Relaxed crystal structures

SrF2 (P63mc), relaxed in r2SCAN:
{"group": "P6_3mc", "cell": {"a": 3.998, "c": 6.868}, "sites": [["Sr", "2b", "1/3", "2/3", 0], ["F", "2a", 0, 0, 0.1252], ["F", "2b", "1/3", "2/3", 0.3662]]}
